Relaxed structures from a DFT study of an adatom of Cu on free-standing monolayer 2H-WSe2

They can include metastable forms and reference structures, such as a clean host or a free molecule. Learned potentials proposed many of the starting structures, and made any amorphous part.

A slab (CuSe72W36, charge -1), relaxed in r2SCAN+rVV10:
109
Lattice="19.7951 0 0 -9.8975 17.143 0 0 0 19" pbc="T T F"
Se 0 1.881 7.073
Se 3.293 1.902 7.075
Se 6.596 1.906 7.055
Se 9.898 1.905 7.054
Se 13.2 1.906 7.055
Se 16.503 1.901 7.076
Se -1.649 4.745 7.071
Se 1.65 4.745 7.07
Se 4.949 4.76 7.055
Se 8.248 4.762 7.052
Se 11.548 4.762 7.052
Se 14.847 4.76 7.055
Se -3.297 7.617 7.057
Se 0.001 7.612 7.06
Se 3.299 7.617 7.057
Se 6.598 7.62 7.054
Se 9.898 7.62 7.052
Se 13.198 7.62 7.054
Se -4.95 10.479 7.057
Se -1.65 10.477 7.057
Se 1.651 10.477 7.057
Se 4.952 10.48 7.057
Se 8.251 10.479 7.055
Se 11.546 10.479 7.056
Se -6.613 13.343 7.071
Se -3.305 13.338 7.059
Se 0.001 13.335 7.057
Se 3.307 13.338 7.059
Se 6.614 13.343 7.071
Se 9.898 13.342 7.076
Se -8.269 16.203 7.073
Se -4.963 16.199 7.07
Se -1.652 16.192 7.057
Se 1.654 16.192 7.057
Se 4.965 16.199 7.071
Se 8.271 16.204 7.072
W 3.28 -0.001 8.739
W 6.602 0.006 8.724
W 9.898 -0.001 8.72
W 13.195 0.006 8.724
W -1.638 2.842 8.74
W 1.639 2.842 8.739
W 4.96 2.864 8.723
W 8.248 2.859 8.718
W 11.548 2.859 8.718
W 14.836 2.864 8.723
W 0.001 5.709 8.729
W 3.306 5.714 8.724
W 6.599 5.714 8.718
W 9.898 5.715 8.716
W 13.197 5.714 8.718
W 16.49 5.714 8.724
W -4.947 8.573 8.72
W -1.649 8.571 8.722
W 1.65 8.571 8.722
W 4.948 8.573 8.72
W 8.25 8.572 8.718
W 11.546 8.572 8.719
W -3.299 11.43 8.722
W 0.001 11.429 8.721
W 3.3 11.43 8.722
W 6.603 11.424 8.724
W 9.898 11.417 8.723
W 13.194 11.424 8.724
W -8.256 14.304 8.74
W -4.953 14.29 8.729
W -1.65 14.287 8.721
W 1.651 14.287 8.721
W 4.955 14.29 8.729
W 8.257 14.305 8.74
W 6.619 17.141 8.739
W 0.001 0.001 8.769
Se 3.31 1.911 10.407
Se 6.603 1.91 10.389
Se 9.898 1.907 10.383
Se 13.194 1.91 10.389
Se 16.486 1.911 10.407
Se -1.653 4.764 10.393
Se 1.654 4.764 10.393
Se 4.955 4.763 10.389
Se 8.25 4.764 10.382
Se 11.546 4.764 10.382
Se 14.841 4.763 10.389
Se -3.299 7.62 10.386
Se 0.001 7.618 10.388
Se 3.3 7.62 10.386
Se 6.6 7.619 10.384
Se 9.898 7.617 10.382
Se 13.196 7.619 10.384
Se -4.948 10.476 10.386
Se -1.649 10.477 10.386
Se 1.65 10.477 10.386
Se 4.949 10.476 10.386
Se 8.251 10.471 10.389
Se 11.545 10.471 10.389
Se -6.598 13.33 10.393
Se -3.3 13.335 10.388
Se 0.001 13.334 10.385
Se 3.301 13.335 10.388
Se 6.599 13.33 10.393
Se 9.898 13.323 10.407
Se -4.945 16.194 10.393
Se -1.648 16.191 10.386
Se 1.649 16.191 10.386
Se 4.946 16.193 10.393
Se 0.001 1.922 10.476
Se -8.234 16.183 10.475
Se 8.236 16.184 10.476
Cu 0 0 11.948

A slab (CuSe72W36, charge -1, net moment 2 μB), relaxed in r2SCAN+rVV10:
109
Lattice="19.7951 0 0 -9.8975 17.143 0 0 0 19" pbc="T T F"
Se 3.301 1.905 7.041
Se 6.599 1.903 7.036
Se 9.898 1.903 7.036
Se 13.196 1.905 7.04
Se 1.65 4.764 7.041
Se 4.949 4.762 7.035
Se 8.249 4.762 7.032
Se 11.548 4.763 7.036
Se 14.846 4.764 7.04
Se -3.297 7.614 7.046
Se -0.001 7.614 7.046
Se 3.298 7.622 7.036
Se 6.598 7.62 7.032
Se 9.899 7.62 7.032
Se 13.199 7.622 7.036
Se -4.947 10.478 7.041
Se -1.649 10.476 7.043
Se 1.648 10.478 7.04
Se 4.947 10.477 7.036
Se 8.249 10.478 7.035
Se 11.549 10.478 7.036
Se -6.601 13.339 7.046
Se -3.3 13.335 7.043
Se 0.002 13.335 7.042
Se 3.304 13.339 7.046
Se 6.597 13.334 7.04
Se 9.9 13.334 7.041
Se -4.954 16.192 7.046
Se -1.649 16.191 7.041
Se 1.656 16.193 7.046
Se -0.005 1.902 7.069
Se 16.5 1.903 7.069
Se -1.649 4.75 7.06
Se -8.259 16.198 7.06
Se 4.961 16.198 7.06
Se 8.249 16.198 7.069
W 0 0.002 8.738
W 3.298 0.005 8.712
W 6.599 0.002 8.703
W 9.898 0.002 8.703
W 13.199 0.006 8.712
W 16.498 0.002 8.738
W -1.649 2.856 8.738
W 1.664 2.867 8.701
W 4.954 2.858 8.7
W 8.248 2.858 8.697
W 11.543 2.858 8.7
W 14.831 2.867 8.701
W 0.004 5.711 8.712
W 3.302 5.718 8.7
W 6.6 5.716 8.695
W 9.897 5.716 8.695
W 13.195 5.719 8.7
W 16.492 5.711 8.712
W -4.949 8.573 8.703
W -1.649 8.572 8.707
W 1.651 8.573 8.702
W 4.95 8.572 8.697
W 8.249 8.571 8.695
W 11.547 8.571 8.697
W -6.598 11.429 8.703
W -3.299 11.43 8.704
W 0.001 11.43 8.704
W 3.3 11.429 8.702
W 6.598 11.426 8.699
W 9.899 11.426 8.7
W -4.949 14.286 8.707
W -1.649 14.286 8.704
W 1.65 14.286 8.707
W 4.954 14.287 8.712
W 8.248 14.27 8.7
W 11.544 14.287 8.712
Se 0.013 1.912 10.41
Se 3.311 1.913 10.37
Se 6.602 1.908 10.363
Se 9.895 1.907 10.363
Se 13.186 1.913 10.37
Se 16.483 1.913 10.41
Se -1.649 4.773 10.386
Se 1.661 4.768 10.37
Se 4.954 4.765 10.36
Se 8.249 4.765 10.358
Se 11.542 4.766 10.359
Se 14.835 4.768 10.37
Se -3.302 7.622 10.368
Se 0.003 7.621 10.368
Se 3.303 7.622 10.363
Se 6.6 7.619 10.358
Se 9.897 7.619 10.358
Se 13.194 7.622 10.363
Se -4.949 10.476 10.365
Se -1.649 10.478 10.367
Se 1.65 10.477 10.365
Se 4.95 10.473 10.362
Se 8.249 10.472 10.359
Se 11.547 10.473 10.363
Se -6.597 13.331 10.368
Se -3.298 13.334 10.368
Se 0 13.334 10.368
Se 3.3 13.332 10.368
Se 6.599 13.322 10.37
Se 9.898 13.322 10.369
Se -8.239 16.187 10.386
Se -4.945 16.192 10.368
Se -1.649 16.193 10.365
Se 1.647 16.193 10.368
Se 4.941 16.186 10.386
Se 8.249 16.178 10.41
Cu 18.144 0.947 11.968

A slab (CuSe72W36, charge -2, net moment 1 μB), relaxed in r2SCAN+rVV10:
109
Lattice="19.7951 0 0 -9.8975 17.143 0 0 0 19" pbc="T T F"
Se 6.597 1.904 7.044
Se 9.899 1.902 7.044
Se 13.202 1.904 7.043
Se 4.949 4.758 7.045
Se 8.25 4.761 7.037
Se 11.548 4.761 7.04
Se 14.85 4.758 7.041
Se -3.296 7.614 7.045
Se 3.3 7.614 7.044
Se 6.598 7.619 7.044
Se 9.899 7.618 7.039
Se 13.199 7.619 7.044
Se -4.95 10.479 7.046
Se -1.648 10.475 7.042
Se 1.651 10.476 7.045
Se 4.954 10.478 7.042
Se 8.252 10.479 7.044
Se 11.547 10.479 7.042
Se 0.002 13.333 7.044
Se -1.652 16.191 7.045
Se 1.655 16.191 7.042
Se 0.002 1.877 7.067
Se 3.294 1.9 7.066
Se 16.504 1.9 7.068
Se -1.647 4.742 7.06
Se 1.65 4.742 7.058
Se 0.002 7.608 7.05
Se -6.612 13.343 7.059
Se -3.306 13.338 7.051
Se 3.309 13.337 7.051
Se 6.617 13.343 7.06
Se 9.898 13.34 7.067
Se -8.27 16.203 7.069
Se -4.964 16.198 7.057
Se 4.968 16.2 7.061
Se 8.274 16.204 7.061
W 6.599 0.002 8.71
W 13.193 0.004 8.71
W -1.636 2.84 8.729
W 1.639 2.843 8.728
W 4.961 2.862 8.709
W 8.248 2.861 8.703
W 11.552 2.858 8.703
W 14.835 2.865 8.71
W 0.004 5.703 8.716
W 3.303 5.713 8.71
W 6.604 5.71 8.703
W 9.896 5.713 8.701
W 13.201 5.708 8.703
W 16.49 5.711 8.71
W -4.944 8.572 8.705
W -1.65 8.573 8.707
W 1.655 8.57 8.707
W 4.946 8.575 8.705
W 8.253 8.571 8.703
W 11.545 8.575 8.704
W -3.295 11.425 8.707
W -0.001 11.427 8.706
W 3.306 11.423 8.707
W 6.601 11.422 8.71
W 9.902 11.414 8.71
W 13.193 11.424 8.71
W -8.253 14.301 8.729
W -4.956 14.293 8.716
W -1.646 14.287 8.707
W 1.649 14.29 8.707
W 4.959 14.289 8.715
W 8.258 14.309 8.728
W -6.612 17.139 8.728
W 0.004 17.137 8.705
W 6.626 17.138 8.728
W 9.894 17.141 8.763
Se 3.312 1.911 10.391
Se 6.604 1.908 10.372
Se 9.899 1.905 10.364
Se 13.194 1.909 10.373
Se 16.485 1.911 10.391
Se -1.652 4.763 10.378
Se 1.655 4.763 10.38
Se 4.956 4.763 10.371
Se 8.252 4.762 10.367
Se 11.546 4.763 10.364
Se 14.842 4.762 10.375
Se -3.298 7.619 10.369
Se 0.002 7.616 10.369
Se 3.302 7.619 10.37
Se 6.6 7.618 10.364
Se 9.899 7.615 10.365
Se 13.197 7.617 10.364
Se -4.947 10.475 10.369
Se -1.647 10.476 10.37
Se 1.65 10.476 10.367
Se 4.951 10.474 10.372
Se 8.252 10.47 10.372
Se 11.547 10.47 10.375
Se -6.596 13.328 10.379
Se -3.299 13.334 10.369
Se 0.002 13.332 10.368
Se 3.302 13.333 10.368
Se 6.601 13.328 10.378
Se 9.899 13.319 10.391
Se -4.943 16.192 10.381
Se -1.647 16.191 10.369
Se 1.65 16.19 10.372
Se 4.947 16.193 10.377
Se 0.002 1.92 10.461
Se -8.231 16.182 10.46
Se 8.237 16.182 10.466
Cu 0.003 -0.001 11.963

A slab (CuSe72W36, charge -2, net moment 1 μB), relaxed in r2SCAN+rVV10:
109
Lattice="19.7951 0 0 -9.8975 17.143 0 0 0 19" pbc="T T F"
Se -0.019 1.894 7.005
Se 3.295 1.906 6.975
Se 6.598 1.902 6.971
Se 9.899 1.901 6.972
Se 13.202 1.905 6.975
Se 16.516 1.894 7.007
Se -1.648 4.737 7.009
Se 1.648 4.757 6.975
Se 4.948 4.761 6.973
Se 8.249 4.761 6.965
Se 11.549 4.762 6.973
Se 14.849 4.757 6.975
Se -3.295 7.608 6.985
Se -0.004 7.608 6.986
Se 3.297 7.621 6.97
Se 6.597 7.621 6.966
Se 9.9 7.62 6.965
Se 13.201 7.621 6.972
Se -4.947 10.477 6.981
Se -1.649 10.475 6.98
Se 1.648 10.478 6.981
Se 4.947 10.478 6.97
Se 8.249 10.48 6.973
Se 11.55 10.479 6.971
Se -6.606 13.344 6.985
Se -3.301 13.335 6.981
Se 0.002 13.335 6.98
Se 3.307 13.344 6.986
Se 6.602 13.338 6.974
Se 9.895 13.338 6.974
Se -8.271 16.205 7.011
Se -4.961 16.193 6.984
Se -1.649 16.19 6.981
Se 1.662 16.193 6.985
Se 4.972 16.204 7.01
Se 8.249 16.214 7.004
W 6.593 0.002 8.639
W 9.903 0.002 8.639
W 1.649 2.857 8.628
W 4.952 2.854 8.633
W 8.248 2.859 8.632
W 11.546 2.855 8.634
W 14.846 2.858 8.629
W 3.297 5.719 8.633
W 6.605 5.717 8.628
W 9.893 5.718 8.628
W 13.199 5.718 8.634
W -4.948 8.568 8.639
W -1.651 8.573 8.645
W 1.653 8.568 8.639
W 4.949 8.573 8.631
W 8.249 8.567 8.628
W 11.546 8.572 8.632
W -3.294 11.43 8.642
W -0.004 11.432 8.642
W 3.305 11.429 8.639
W 6.593 11.429 8.633
W 9.903 11.429 8.633
W 13.192 11.432 8.639
W -4.95 14.288 8.645
W -1.648 14.283 8.642
W 1.649 14.288 8.645
W 8.248 14.288 8.628
W 3.298 0.014 8.651
W 13.2 0.013 8.652
W 16.518 0.01 8.698
W 19.773 0.013 8.698
W 18.147 2.835 8.698
W 0.011 5.704 8.651
W 16.487 5.705 8.652
W 4.964 14.283 8.651
W 11.534 14.281 8.651
Se 3.302 1.919 10.307
Se 6.6 1.908 10.298
Se 9.897 1.908 10.298
Se 13.196 1.918 10.308
Se -1.648 4.772 10.329
Se 1.662 4.756 10.308
Se 4.953 4.764 10.289
Se 8.249 4.765 10.294
Se 11.543 4.765 10.289
Se 14.835 4.757 10.308
Se -3.302 7.617 10.305
Se 0.004 7.617 10.303
Se 3.304 7.619 10.299
Se 6.6 7.619 10.292
Se 9.896 7.618 10.293
Se 13.194 7.619 10.298
Se -4.95 10.476 10.299
Se -1.649 10.477 10.308
Se 1.651 10.476 10.299
Se 4.952 10.474 10.299
Se 8.249 10.473 10.289
Se 11.545 10.474 10.299
Se -6.602 13.333 10.305
Se -3.299 13.334 10.306
Se 0 13.333 10.307
Se 3.304 13.333 10.304
Se 6.61 13.326 10.308
Se 9.887 13.326 10.308
Se -8.241 16.187 10.328
Se -4.95 16.195 10.306
Se -1.649 16.194 10.299
Se 1.651 16.195 10.306
Se 4.942 16.186 10.329
Se -0.003 1.903 10.392
Se 16.499 1.903 10.39
Se 8.249 16.195 10.393
Cu 18.145 0.955 12.035

A slab (CuSe72W36, charge -2, net moment 3 μB), relaxed in r2SCAN+rVV10:
109
Lattice="19.7951 0 0 -9.8975 17.143 0 0 0 19" pbc="T T F"
Se 9.898 7.616 7.148
Se -6.6 13.333 7.15
Se 0.001 13.331 7.15
Se -0.019 1.914 7.218
Se 3.287 1.909 7.182
Se 6.596 1.903 7.15
Se 9.899 1.905 7.162
Se 13.207 1.908 7.17
Se 16.514 1.916 7.233
Se -1.652 4.739 7.234
Se 1.648 4.755 7.181
Se 4.943 4.761 7.167
Se 8.249 4.76 7.152
Se 11.549 4.761 7.166
Se 14.85 4.757 7.18
Se -3.299 7.606 7.169
Se -0.002 7.605 7.183
Se 3.298 7.614 7.155
Se 6.596 7.618 7.158
Se 13.197 7.615 7.166
Se -4.95 10.472 7.161
Se -1.648 10.466 7.16
Se 1.648 10.471 7.162
Se 4.95 10.474 7.152
Se 8.246 10.476 7.158
Se 11.548 10.473 7.151
Se -3.301 13.332 7.16
Se 3.301 13.335 7.162
Se 6.601 13.334 7.155
Se 9.893 13.336 7.167
Se -8.26 16.196 7.181
Se -4.954 16.192 7.159
Se -1.651 16.19 7.16
Se 1.658 16.191 7.16
Se 4.958 16.196 7.183
Se 8.251 16.193 7.182
W 6.592 0.007 8.818
W 13.189 0.009 8.833
W 4.965 2.851 8.825
W 8.236 2.858 8.816
W 11.553 2.852 8.825
W 3.297 5.726 8.831
W 6.607 5.709 8.817
W 9.89 5.721 8.816
W 13.198 5.711 8.831
W -4.943 8.567 8.824
W -1.663 8.571 8.833
W 1.666 8.567 8.825
W 4.939 8.572 8.817
W 8.257 8.564 8.813
W 11.535 8.572 8.816
W -3.292 11.422 8.817
W -0.006 11.435 8.818
W 3.306 11.422 8.816
W 6.591 11.434 8.817
W 9.905 11.421 8.816
W 13.189 11.435 8.815
W -8.236 14.272 8.824
W -4.96 14.285 8.817
W -1.64 14.278 8.815
W 1.64 14.285 8.818
W 4.96 14.271 8.825
W 8.235 14.278 8.831
W -6.592 17.137 8.832
W 0.008 17.137 8.818
W -1.636 2.847 8.912
W 1.647 2.867 8.855
W 14.821 2.871 8.854
W 0.027 5.708 8.855
W 16.468 5.727 8.853
W 6.614 17.121 8.856
W 9.887 17.137 8.855
Se 3.321 1.902 10.493
Se 6.605 1.901 10.487
Se 9.89 1.903 10.475
Se 13.173 1.902 10.505
Se 1.673 4.769 10.52
Se 4.957 4.764 10.48
Se 8.249 4.76 10.479
Se 11.535 4.764 10.481
Se 14.825 4.772 10.52
Se -3.31 7.638 10.504
Se 0.008 7.638 10.492
Se 3.308 7.625 10.493
Se 6.6 7.62 10.472
Se 9.895 7.619 10.482
Se 13.187 7.626 10.48
Se -4.953 10.481 10.475
Se -1.648 10.481 10.485
Se 1.65 10.48 10.477
Se 4.951 10.473 10.48
Se 8.247 10.472 10.471
Se 11.547 10.473 10.479
Se -6.594 13.326 10.486
Se -3.3 13.333 10.472
Se -0.001 13.332 10.483
Se 3.294 13.328 10.477
Se 6.596 13.32 10.493
Se 9.898 13.322 10.48
Se -8.236 16.17 10.493
Se -4.941 16.184 10.485
Se -1.651 16.188 10.472
Se 1.644 16.184 10.485
Se 4.935 16.171 10.493
Se 8.251 16.164 10.519
Se 0.072 1.861 10.569
Se 16.425 1.864 10.554
Se -1.652 4.843 10.552
Cu -1.652 2.863 11.852

A slab (CuSe72W36, charge +1), relaxed in HSE06:
109
Lattice="19.7233 0 0 -9.8616 17.0809 0 0 0 19" pbc="T T F"
Se 3.286 1.897 7.218
Se 6.572 1.9 7.197
Se 9.862 1.9 7.187
Se 13.151 1.9 7.197
Se 16.437 1.897 7.218
Se -1.645 4.736 7.211
Se 1.645 4.736 7.211
Se 4.931 4.741 7.197
Se 8.218 4.745 7.186
Se 11.505 4.745 7.186
Se 14.792 4.741 7.197
Se -3.288 7.59 7.188
Se 0 7.584 7.194
Se 3.288 7.59 7.188
Se 6.576 7.591 7.187
Se 9.862 7.591 7.186
Se 13.147 7.591 7.187
Se -4.933 10.438 7.188
Se -1.645 10.438 7.186
Se 1.645 10.438 7.186
Se 4.933 10.438 7.188
Se 8.221 10.439 7.197
Se 11.502 10.439 7.197
Se -6.583 13.288 7.211
Se -3.294 13.289 7.194
Se 0 13.286 7.186
Se 3.294 13.289 7.194
Se 6.582 13.288 7.211
Se 9.862 13.286 7.218
Se -4.937 16.138 7.211
Se -1.645 16.133 7.188
Se 1.645 16.133 7.188
Se 4.937 16.138 7.211
Se 0 1.884 7.269
Se -8.23 16.139 7.269
Se 8.23 16.139 7.269
W 9.862 0.002 8.849
W 9.862 5.694 8.848
W -4.932 8.54 8.849
W 4.932 8.54 8.849
W 0 11.387 8.847
W 0 0 8.941
W 3.308 0.016 8.894
W 6.583 0.002 8.859
W 13.14 0.002 8.859
W 16.415 0.016 8.894
W 8.221 2.85 8.852
W 11.502 2.85 8.852
W 1.668 2.857 8.894
W 4.936 2.85 8.87
W 14.787 2.85 8.87
W 18.055 2.857 8.894
W 0 5.694 8.868
W 3.293 5.7 8.859
W 6.578 5.695 8.851
W 13.145 5.695 8.851
W 16.43 5.7 8.859
W -1.645 8.541 8.851
W 1.645 8.541 8.851
W 8.219 8.537 8.851
W 11.504 8.537 8.851
W -3.287 11.386 8.851
W 3.287 11.386 8.851
W 6.572 11.379 8.859
W 9.862 11.381 8.87
W 13.151 11.379 8.859
W -4.931 14.234 8.868
W -1.642 14.235 8.851
W 1.642 14.235 8.851
W 4.931 14.234 8.868
W 8.221 14.208 8.894
W 11.502 14.208 8.894
Se 6.59 1.901 10.522
Se 9.862 1.899 10.513
Se 13.133 1.901 10.522
Se 8.222 4.747 10.513
Se 11.501 4.747 10.513
Se -1.659 4.776 10.535
Se 1.659 4.776 10.535
Se 4.941 4.757 10.522
Se 14.782 4.757 10.522
Se -3.291 7.601 10.516
Se 0 7.602 10.517
Se 3.29 7.601 10.516
Se 6.575 7.591 10.513
Se 9.862 7.587 10.513
Se 13.148 7.591 10.513
Se -4.924 10.431 10.516
Se -1.642 10.439 10.511
Se 1.642 10.439 10.511
Se 4.924 10.431 10.516
Se 8.213 10.423 10.522
Se 11.51 10.423 10.522
Se -6.555 13.256 10.535
Se -3.278 13.28 10.517
Se 0 13.283 10.511
Se 3.278 13.28 10.517
Se 6.555 13.256 10.535
Se -4.896 16.129 10.535
Se -1.634 16.13 10.516
Se 1.634 16.13 10.516
Se 4.896 16.129 10.535
Se 3.314 1.913 10.553
Se 16.409 1.913 10.554
Se 0 2.005 10.573
Se 9.862 13.254 10.553
Se -8.126 16.078 10.573
Se 8.126 16.078 10.573
Cu 0 0 11.814

A slab (CuSe72W36, net moment 1 μB), relaxed in HSE06:
109
Lattice="19.7233 0 0 -9.8616 17.0809 0 0 0 19" pbc="T T F"
Se 9.862 1.898 7.046
Se 8.218 4.744 7.045
Se 11.506 4.744 7.045
Se -3.287 7.59 7.049
Se 3.287 7.59 7.049
Se 6.574 7.591 7.046
Se 9.862 7.591 7.045
Se 13.149 7.591 7.046
Se -4.932 10.439 7.049
Se -1.644 10.438 7.048
Se 1.644 10.438 7.048
Se 4.932 10.439 7.049
Se 0 13.286 7.048
Se -1.645 16.132 7.049
Se 1.645 16.132 7.049
Se 0 1.884 7.084
Se 3.287 1.897 7.062
Se 6.573 1.898 7.05
Se 13.15 1.898 7.05
Se 16.437 1.897 7.062
Se -1.644 4.735 7.06
Se 1.644 4.735 7.06
Se 4.931 4.743 7.05
Se 14.793 4.743 7.05
Se 0 7.586 7.052
Se 8.219 10.439 7.05
Se 11.504 10.439 7.05
Se -6.583 13.289 7.06
Se -3.292 13.288 7.052
Se 3.292 13.288 7.052
Se 6.583 13.289 7.06
Se 9.862 13.286 7.062
Se -8.229 16.138 7.084
Se -4.938 16.137 7.06
Se 4.939 16.137 7.06
Se 8.23 16.138 7.084
W 3.291 0.011 8.729
W 6.578 0.002 8.714
W 9.862 0 8.709
W 13.146 0.002 8.714
W 16.432 0.011 8.729
W 1.655 2.845 8.729
W 4.936 2.85 8.716
W 8.22 2.848 8.708
W 11.504 2.848 8.708
W 14.788 2.85 8.716
W 18.068 2.845 8.729
W 0 5.691 8.719
W 3.291 5.695 8.714
W 6.576 5.694 8.708
W 9.862 5.693 8.706
W 13.147 5.694 8.708
W 16.433 5.695 8.714
W -4.931 8.54 8.709
W -1.644 8.54 8.71
W 1.644 8.54 8.71
W 4.931 8.54 8.709
W 8.218 8.538 8.708
W 11.505 8.538 8.708
W -3.288 11.387 8.71
W 0 11.387 8.709
W 3.288 11.387 8.71
W 6.575 11.383 8.714
W 9.862 11.381 8.716
W 13.149 11.383 8.714
W -4.933 14.235 8.719
W -1.644 14.234 8.71
W 1.644 14.234 8.71
W 4.933 14.235 8.719
W 8.226 14.225 8.729
W 11.498 14.225 8.729
W 0 0 8.758
Se 0 1.937 10.423
Se 3.304 1.907 10.395
Se 6.582 1.901 10.375
Se 9.862 1.899 10.37
Se 13.142 1.901 10.375
Se 16.42 1.907 10.395
Se 4.937 4.749 10.375
Se 8.22 4.746 10.369
Se 11.503 4.746 10.369
Se 14.787 4.749 10.375
Se -1.65 4.754 10.381
Se 1.65 4.754 10.381
Se -3.288 7.594 10.372
Se 0 7.594 10.374
Se 3.289 7.594 10.372
Se 6.575 7.591 10.37
Se 9.862 7.589 10.369
Se 13.148 7.591 10.37
Se -4.929 10.435 10.372
Se -1.643 10.438 10.371
Se 1.643 10.438 10.371
Se 4.929 10.435 10.372
Se 8.217 10.431 10.375
Se 11.506 10.431 10.375
Se -6.569 13.275 10.381
Se -3.285 13.284 10.374
Se 0 13.284 10.371
Se 3.285 13.284 10.374
Se 6.569 13.275 10.381
Se 9.862 13.266 10.395
Se -8.184 16.112 10.423
Se -4.919 16.132 10.381
Se -1.64 16.132 10.372
Se 1.64 16.132 10.372
Se 4.919 16.132 10.381
Se 8.184 16.112 10.423
Cu 0 0 11.955

A slab (CuSe72W36, charge -1), relaxed in HSE06:
109
Lattice="19.7233 0 0 -9.8616 17.0809 0 0 0 19" pbc="T T F"
Se 0 1.877 6.924
Se 3.282 1.895 6.934
Se 6.573 1.899 6.922
Se 9.862 1.897 6.922
Se 13.15 1.899 6.921
Se 16.441 1.895 6.934
Se -1.643 4.729 6.934
Se 1.643 4.729 6.934
Se 4.931 4.743 6.922
Se 8.218 4.745 6.921
Se 11.505 4.745 6.921
Se 14.792 4.743 6.922
Se -3.286 7.588 6.925
Se 0 7.585 6.926
Se 3.286 7.589 6.926
Se 6.574 7.592 6.923
Se 9.862 7.592 6.922
Se 13.15 7.592 6.922
Se -4.933 10.441 6.925
Se -1.644 10.438 6.926
Se 1.644 10.438 6.926
Se 4.933 10.441 6.926
Se 8.219 10.439 6.922
Se 11.504 10.439 6.922
Se -6.588 13.294 6.934
Se -3.293 13.288 6.926
Se 0 13.286 6.926
Se 3.293 13.288 6.926
Se 6.588 13.294 6.934
Se 9.862 13.291 6.934
Se -8.236 16.143 6.924
Se -4.945 16.139 6.933
Se -1.647 16.132 6.925
Se 1.647 16.132 6.925
Se 4.945 16.139 6.933
Se 8.236 16.143 6.924
W 0 0 8.615
W 3.266 0 8.594
W 6.574 0.005 8.586
W 9.862 0 8.584
W 13.149 0.005 8.586
W 16.456 0 8.593
W -1.634 2.829 8.594
W 1.633 2.828 8.594
W 8.218 2.847 8.583
W 11.505 2.847 8.583
W 4.939 2.851 8.583
W 14.784 2.851 8.583
W 0 5.688 8.59
W 3.291 5.691 8.587
W 6.574 5.694 8.583
W 9.862 5.694 8.582
W 13.149 5.693 8.583
W 16.432 5.691 8.586
W -4.93 8.541 8.585
W -1.643 8.539 8.586
W 1.643 8.539 8.586
W 4.93 8.541 8.585
W 8.218 8.541 8.583
W 11.505 8.54 8.583
W -3.288 11.389 8.586
W 0 11.387 8.586
W 3.288 11.389 8.586
W 6.579 11.385 8.587
W 9.862 11.378 8.584
W 13.145 11.385 8.587
W -4.935 14.237 8.589
W -1.646 14.234 8.586
W 1.645 14.234 8.586
W 4.935 14.237 8.589
W -8.229 14.252 8.594
W 8.229 14.252 8.594
Se 6.576 1.902 10.247
Se 9.862 1.899 10.245
Se 13.148 1.902 10.247
Se -1.644 4.74 10.249
Se 1.644 4.74 10.249
Se 4.935 4.743 10.248
Se 8.219 4.745 10.243
Se 11.504 4.745 10.243
Se 14.788 4.743 10.247
Se -3.287 7.59 10.246
Se 0 7.588 10.248
Se 3.287 7.59 10.246
Se 6.575 7.591 10.245
Se 9.862 7.59 10.243
Se 13.148 7.591 10.245
Se -4.932 10.439 10.246
Se -1.644 10.438 10.246
Se 1.644 10.438 10.246
Se 4.932 10.439 10.246
Se 8.221 10.436 10.248
Se 11.502 10.435 10.248
Se -6.579 13.288 10.249
Se -3.29 13.287 10.248
Se 0 13.286 10.246
Se 3.29 13.287 10.248
Se 6.579 13.288 10.249
Se -4.935 16.135 10.249
Se -1.645 16.133 10.246
Se 1.645 16.133 10.246
Se 4.935 16.135 10.248
Se -0.001 1.886 10.317
Se 3.295 1.902 10.26
Se 16.428 1.902 10.26
Se 9.862 13.276 10.261
Se -8.228 16.138 10.317
Se 8.228 16.139 10.316
Cu -9.86 17.077 12.079
